Relaxed structures from a DFT study of a stack of orthorhombic Hf0.5Zr0.5O2 between W(001) electrodes with 6.0 more O per nm²

They can include metastable forms and reference structures, such as a clean host or a free molecule. Learned potentials proposed many of the starting structures, and made any amorphous part.

A periodic cell (Hf30O136W78Zr30), relaxed in r2SCAN:
274
Lattice="11.3919 0 0 0.3881 11.6729 0 0.3466 0.543 26.3883" pbc="T T T"
W 9.306 4.961 0.009
W 6.724 6.885 0.04
W 11.202 7.619 0
W 4.096 8.748 0.047
W 8.515 9.465 0.032
W 9.956 0.42 0.137
W 2.995 1.529 0.107
W 0.456 3.212 0.081
W 2.314 5.935 0.075
W 7.061 4.59 1.54
W 6.311 9.156 1.55
W 7.753 0.093 1.588
W 0.76 0.952 1.581
W 5.207 1.998 1.569
W 9.587 2.708 1.6
W 2.648 3.761 1.583
W 11.433 5.428 1.602
W 4.485 6.484 1.571
W 8.927 7.224 1.573
W 1.919 8.217 1.553
W 10.714 9.885 1.568
W 3.77 10.97 1.581
W 6.698 6.853 3.144
W 9.963 0.526 3.21
W 3.008 1.483 3.196
W 7.409 2.349 3.178
W 0.42 3.223 3.203
W 4.853 4.177 3.151
W 9.241 5.013 3.169
W 2.265 5.957 3.176
W 11.092 7.718 3.17
W 4.125 8.676 3.162
W 8.533 9.526 3.165
W 1.546 10.438 3.172
W 5.961 11.366 3.163
W 4.478 6.402 4.636
W 0.798 1.01 4.724
W 5.224 1.913 4.734
W 9.607 2.787 4.736
W 2.638 3.703 4.67
W 7.043 4.581 4.699
W 11.439 5.485 4.716
W 8.88 7.285 4.689
W 1.91 8.198 4.666
W 6.325 9.097 4.682
W 10.737 9.992 4.699
W 3.771 10.904 4.676
W 7.769 0.104 4.759
W 9.941 0.625 6.338
W 3.043 1.419 6.334
W 4.834 4.165 6.301
W 9.221 5.024 6.286
W 2.256 5.948 6.279
W 6.647 6.818 6.254
W 11.076 7.748 6.272
W 4.099 8.632 6.294
W 8.583 9.557 6.31
W 1.599 10.438 6.292
W 5.966 11.273 6.318
W 7.392 2.341 6.352
W 0.442 3.287 6.355
W 4.431 6.427 7.639
W 2.672 3.707 7.67
W 3.775 10.797 7.743
W 0.759 0.983 7.802
W 8.747 7.223 7.802
W 1.738 8.052 7.79
W 6.401 9.066 7.78
W 10.811 10.105 7.761
W 5.374 1.856 7.915
W 9.68 2.953 7.945
W 7.111 4.629 7.884
W 11.301 5.727 7.931
W 8.14 11.521 8.12
O 6.171 0.716 9.306
O 8.383 3.859 9.345
O 9.859 6.382 9.286
O 11.809 11.428 9.34
O 1.686 1.759 9.5
O 2.756 4.24 9.508
O 4.225 6.687 9.545
O 7.761 7.822 9.522
O 10.59 9.067 9.452
O 5.503 9.251 9.514
O 8.856 1.028 9.553
O 6.325 5.206 9.743
O 3.359 10.626 9.683
O 1.771 8.195 9.8
O 4.88 2.837 9.853
O 10.662 2.981 9.857
O 0.624 5.548 9.916
O 8.23 10.476 9.97
Zr 3.681 8.505 10.44
Zr 8.118 5.89 10.459
Zr 10.171 10.82 10.534
Zr 1.07 3.659 10.591
Zr 4.434 4.866 10.581
Zr 11.326 7.414 10.552
Zr 2.117 11.847 10.753
Zr 8.904 2.471 10.916
Zr 7.02 9.155 10.953
Zr 5.255 1.294 11.07
O 7.095 1.89 11.869
O 8.247 4.334 11.937
O 9.789 6.489 11.879
O 3.677 6.682 11.903
O 10.614 9.043 11.925
O 6.228 11.127 11.899
O 0.606 11.19 11.936
O 1.246 1.93 12.017
O 2.878 4.116 11.967
O 5.178 8.779 11.962
O 3.423 0.517 12.062
O 7.294 7.266 12.109
O 2.782 9.649 12.195
O 9.246 0.369 12.26
O 5.594 5.038 12.404
O 1.075 7.371 12.432
O 0.466 4.654 12.468
O 10.055 2.724 12.622
O 8.155 9.702 12.624
O 4.879 2.475 12.745
Hf 2.14 5.772 13.138
Hf 5.361 6.982 13.145
Hf 4.561 10.411 13.141
Hf 9.968 4.725 13.206
Hf 9.166 8.036 13.202
Hf 0.932 9.345 13.152
Hf 7.844 11.685 13.205
Hf 11.086 1.09 13.275
Hf 2.909 2.423 13.268
Hf 6.628 3.506 13.258
O 7.266 1.736 14.429
O 3.667 6.544 14.447
O 5.173 8.738 14.418
O 0.675 11.033 14.448
O 6.062 11.244 14.419
O 1.211 1.868 14.532
O 2.765 4.057 14.524
O 8.158 4.25 14.48
O 9.681 6.38 14.465
O 10.586 8.86 14.469
O 3.389 10.494 14.843
O 6.109 6.112 14.911
O 7.903 8.113 14.925
O 1.647 8.449 14.929
O 9.953 1.125 15.013
O 3.649 1.429 14.978
O 10.587 3.821 15.042
O 1.018 5.809 14.963
O 8.522 10.832 14.992
O 5.547 3.508 15.085
Zr 5.547 1.453 15.728
Zr 3.507 8.435 15.733
Zr 6.834 9.669 15.708
Zr 8.886 2.693 15.755
Zr 1.06 3.801 15.814
Zr 4.391 5.022 15.787
Zr 7.965 6.113 15.756
Zr 11.348 7.325 15.765
Zr 10.405 10.771 15.783
Zr 2.378 11.99 15.802
O 7.357 1.93 17.007
O 8.247 4.442 17.031
O 9.782 6.62 17.019
O 3.782 6.796 17.041
O 5.315 8.952 16.995
O 10.712 9.103 17.02
O 0.815 11.305 17.007
O 6.203 11.44 16.986
O 1.365 2.127 17.089
O 2.89 4.3 17.109
O 2.864 9.504 17.431
O 3.153 0.399 17.546
O 4.914 2.427 17.525
O 10.067 2.739 17.527
O 0.437 4.815 17.544
O 5.599 5.083 17.518
O 7.339 7.122 17.513
O 1.134 7.395 17.514
O 8.034 9.732 17.465
O 9.8 11.778 17.549
Hf 7.889 11.741 18.248
Hf 11.139 1.18 18.304
Hf 6.641 3.494 18.265
Hf 9.927 4.753 18.292
Hf 5.459 7.072 18.316
Hf 9.057 8.163 18.28
Hf 0.995 9.424 18.26
Hf 4.613 10.484 18.274
Hf 3.04 2.426 18.352
Hf 2.149 5.832 18.369
O 7.267 1.739 19.547
O 10.586 8.905 19.54
O 0.703 11.07 19.516
O 6.126 11.213 19.527
O 8.161 4.223 19.565
O 9.65 6.416 19.566
O 3.687 6.511 19.625
O 5.153 8.735 19.553
O 1.249 1.862 19.65
O 2.705 4.036 19.687
O 9.978 1.183 20.027
O 5.462 3.504 19.97
O 10.635 3.817 20.008
O 6.124 6.133 20.046
O 7.903 8.177 20.02
O 1.667 8.451 19.958
O 3.428 10.481 20.008
O 8.552 10.806 19.991
O 3.723 1.43 20.054
O 0.992 5.827 20.101
Zr 5.612 1.441 20.799
Zr 8.927 2.714 20.844
Zr 11.319 7.393 20.82
Zr 10.404 10.816 20.772
Zr 4.432 4.959 20.914
Zr 7.961 6.159 20.871
Zr 3.482 8.477 20.866
Zr 6.877 9.709 20.88
Zr 2.438 12.005 20.857
Zr 1.015 3.792 20.994
O 0.843 11.257 22.041
O 8.279 4.486 22.143
O 5.324 9.009 22.136
O 10.704 9.196 22.117
O 6.257 11.495 22.098
O 7.433 1.981 22.193
O 9.831 6.668 22.152
O 3.781 6.834 22.234
O 1.438 2.104 22.303
O 2.926 4.326 22.339
O 5.001 2.598 22.404
O 10.328 2.917 22.418
O 1.237 7.604 22.438
O 5.756 5.169 22.495
O 2.875 9.572 22.547
O 8.157 9.849 22.534
O 9.836 11.992 22.475
O 0.495 5.016 22.639
O 7.384 7.295 22.571
O 3.661 12.114 22.581
Hf 11.116 1.178 23.233
Hf 2.149 6.065 23.347
Hf 0.969 9.575 23.323
Hf 3.265 2.389 23.392
Hf 6.668 3.545 23.392
Hf 9.951 4.831 23.369
Hf 5.536 7.102 23.376
Hf 9.145 8.239 23.439
Hf 4.631 10.497 23.438
Hf 7.93 11.801 23.405
O 9.352 6.381 24.646
O 10.846 8.773 24.614
O 6.28 11.028 24.599
O 0.952 11.316 24.58
O 5.137 3.78 24.723
O 8.293 3.887 24.695
O 5.023 8.618 24.667
O 3.651 5.949 24.825
O 4.138 1.281 24.924
O 6.985 1.668 24.859
O 10.243 1.81 24.876
O 9.124 11.047 24.868
O 2.078 2.961 25.012
O 6.334 6.207 25.024
O 1.444 7.199 25.011
O 11.024 4.529 25.095
O 7.974 8.628 25.08
O 3.27 10.304 25.06
W 5.195 4.856 26.29
W 6.266 12.044 26.293
W 7.764 2.9 26.371
W 1.902 10.933 26.385
